Relaxed structures: R-3m Sb(0001) on P42/nmc ZrO2(100)

5 cells of Sb(0001) on 4 of ZrO2(100), with [10-10] along [010]; the film is strained by −3.9% and −4.1% in the plane and +5.6% along its normal. The learned potential PET-MAD placed the film on the substrate, for up to three pairs of terminations. DFT then relaxed up to 6 Å on each side of the interface, with the rest of the substrate held and the rest of the film rigid, and the same atoms of each slab alone.

The interface (O88Sb40Zr44), relaxed in r2SCAN+rVV10:
172
Lattice="-7.1917 0 0 -3.5958 -10.4024 0 0 0 48" pbc="T T F"
O -8.991 -9.426 6.678
O -5.395 -9.426 6.678
O -8.99 -6.974 6.733
O -5.395 -6.974 6.733
O -5.395 -4.224 6.678
O -1.799 -4.224 6.678
O -5.395 -1.773 6.733
O -1.799 -1.773 6.733
Zr -7.192 -8.295 7.017
Zr -3.596 -8.295 7.017
Zr -7.192 -3.094 7.017
Zr -3.596 -3.094 7.017
Zr -8.989 -5.644 8.283
Zr -5.393 -5.644 8.283
Zr -5.393 -0.442 8.283
Zr -1.797 -0.442 8.283
O -7.19 -9.653 8.537
O -3.594 -9.653 8.537
O -7.19 -4.452 8.537
O -3.594 -4.452 8.537
O -7.193 -7.013 8.57
O -3.597 -7.013 8.57
O -7.193 -1.812 8.57
O -3.597 -1.812 8.57
O -8.992 -6.217 10.347
O -5.396 -6.217 10.347
O -5.396 -1.016 10.347
O -1.8 -1.016 10.347
O -8.989 -8.805 10.501
O -5.393 -8.805 10.501
Zr -7.189 -7.856 10.504
Zr -3.593 -7.856 10.504
O -5.393 -3.604 10.501
O -1.797 -3.604 10.501
Zr -7.189 -2.655 10.504
Zr -3.593 -2.655 10.504
O -7.192 -9.361 12.189
O -3.596 -9.361 12.189
O -7.192 -6.761 12.189
O -3.596 -6.761 12.189
Zr -5.394 -5.201 12.189
Zr -1.798 -5.201 12.189
O -7.192 -4.16 12.189
O -3.596 -4.16 12.189
O -7.192 -1.56 12.189
O -3.596 -1.56 12.189
Zr -5.394 0 12.189
Zr -1.798 0 12.189
O -8.99 -8.843 13.987
O -5.394 -8.843 13.987
Zr -7.192 -7.802 13.987
Zr -3.596 -7.802 13.987
O -8.99 -6.242 13.987
O -5.394 -6.242 13.987
O -5.394 -3.642 13.987
O -1.798 -3.642 13.987
Zr -7.192 -2.601 13.987
Zr -3.596 -2.601 13.987
O -5.394 -1.041 13.987
O -1.798 -1.041 13.987
O -7.192 -9.361 15.785
O -3.596 -9.361 15.785
O -7.192 -6.761 15.785
O -3.596 -6.761 15.785
Zr -5.394 -5.201 15.785
Zr -1.798 -5.201 15.785
O -7.192 -4.16 15.785
O -3.596 -4.16 15.785
O -7.192 -1.56 15.785
O -3.596 -1.56 15.785
Zr -5.394 0 15.785
Zr -1.798 0 15.785
O -8.99 -8.843 17.583
O -5.394 -8.843 17.583
Zr -7.192 -7.802 17.583
Zr -3.596 -7.802 17.583
O -8.99 -6.242 17.583
O -5.394 -6.242 17.583
O -5.394 -3.642 17.583
O -1.798 -3.642 17.583
Zr -7.192 -2.601 17.583
Zr -3.596 -2.601 17.583
O -5.394 -1.041 17.583
O -1.798 -1.041 17.583
O -7.192 -9.361 19.381
O -3.596 -9.361 19.381
O -7.192 -6.761 19.381
O -3.596 -6.761 19.381
Zr -5.394 -5.201 19.381
Zr -1.798 -5.201 19.381
O -7.192 -4.16 19.381
O -3.596 -4.16 19.381
O -7.192 -1.56 19.381
O -3.596 -1.56 19.381
Zr -5.394 0 19.381
Zr -1.798 0 19.381
O -8.989 -8.812 21.086
O -5.393 -8.811 21.085
Zr -7.19 -7.853 21.082
Zr -3.594 -7.853 21.077
O -5.396 -3.61 21.088
O -1.796 -3.611 21.09
Zr -7.192 -2.651 21.079
Zr -3.595 -2.652 21.084
O -8.992 -6.22 21.215
O -5.396 -6.22 21.216
O -5.387 -1.021 21.216
O -1.808 -1.02 21.215
O -7.194 -9.592 23.008
O -3.597 -9.582 23.008
O -7.194 -6.943 22.994
O -3.597 -6.949 22.988
O -7.193 -4.383 23.033
O -3.6 -4.385 22.997
O -7.197 -1.744 22.98
O -3.596 -1.749 23.008
Zr -8.996 -5.572 23.246
Zr -5.393 -5.572 23.247
Zr -5.398 -0.375 23.245
Zr -1.798 -0.377 23.248
Zr -3.598 -8.224 24.545
Zr -7.194 -8.223 24.554
Zr -7.196 -3.011 24.561
Zr -3.601 -3.03 24.561
O -9.004 -6.889 24.818
O -5.384 -6.891 24.817
O -5.435 -1.688 24.817
O -1.764 -1.685 24.827
O -8.99 -9.363 24.856
O -5.397 -9.361 24.852
O -5.368 -4.163 24.868
O -1.832 -4.162 24.86
Sb -3.638 -10.146 27.546
Sb -3.637 -5.943 27.504
Sb -7.246 -8.041 27.717
Sb -7.251 -3.836 27.707
Sb -3.654 -1.837 27.654
Sb -5.997 -10.149 29.175
Sb -9.696 -8.033 29.167
Sb -5.979 -5.94 29.167
Sb -2.469 -3.921 29.227
Sb -6.031 -1.758 29.236
Sb -8.458 -10.094 31.69
Sb -4.864 -8.03 31.69
Sb -8.46 -5.952 31.687
Sb -4.863 -3.855 31.692
Sb -1.269 -1.796 31.691
Sb -3.659 -10.107 33.267
Sb -7.255 -8.027 33.267
Sb -3.659 -5.946 33.267
Sb -7.254 -3.866 33.267
Sb -3.659 -1.785 33.267
Sb -6.054 -10.102 35.653
Sb -9.65 -8.022 35.653
Sb -6.054 -5.942 35.653
Sb -2.458 -3.861 35.653
Sb -6.054 -1.781 35.653
Sb -8.456 -10.107 37.238
Sb -4.86 -8.026 37.238
Sb -8.456 -5.946 37.238
Sb -4.86 -3.865 37.238
Sb -1.264 -1.785 37.238
Sb -3.665 -10.1 39.704
Sb -7.26 -8.019 39.704
Sb -3.665 -5.939 39.704
Sb -7.26 -3.858 39.704
Sb -3.665 -1.778 39.704
Sb -6.064 -10.102 41.292
Sb -9.66 -8.021 41.292
Sb -6.064 -5.941 41.292
Sb -2.469 -3.861 41.292
Sb -6.064 -1.78 41.292

The strained slab of R-3m Sb(0001) alone (Sb40), relaxed in r2SCAN+rVV10:
40
Lattice="-7.1917 0 0 -3.5958 -10.4024 0 0 0 26.88" pbc="T T F"
Sb -3.667 -10.114 6.611
Sb -7.263 -8.034 6.613
Sb -3.668 -5.953 6.612
Sb -7.263 -3.872 6.613
Sb -3.668 -1.793 6.613
Sb -6.065 -10.114 8.2
Sb -9.661 -8.032 8.2
Sb -6.066 -5.952 8.2
Sb -2.469 -3.872 8.201
Sb -6.066 -1.791 8.2
Sb -8.466 -10.11 10.664
Sb -4.871 -8.032 10.663
Sb -8.466 -5.95 10.664
Sb -4.871 -3.87 10.663
Sb -1.275 -1.789 10.664
Sb -3.675 -10.113 12.244
Sb -7.271 -8.032 12.244
Sb -3.675 -5.952 12.244
Sb -7.271 -3.871 12.244
Sb -3.675 -1.791 12.244
Sb -6.07 -10.108 14.63
Sb -9.666 -8.028 14.63
Sb -6.07 -5.947 14.63
Sb -2.474 -3.867 14.63
Sb -6.07 -1.786 14.63
Sb -8.472 -10.113 16.215
Sb -4.876 -8.032 16.215
Sb -8.472 -5.952 16.215
Sb -4.876 -3.871 16.215
Sb -1.28 -1.791 16.215
Sb -3.681 -10.105 18.68
Sb -7.277 -8.025 18.68
Sb -3.681 -5.944 18.68
Sb -7.277 -3.864 18.68
Sb -3.681 -1.783 18.68
Sb -6.081 -10.108 20.269
Sb -9.677 -8.027 20.269
Sb -6.081 -5.947 20.269
Sb -2.485 -3.866 20.269
Sb -6.081 -1.786 20.269
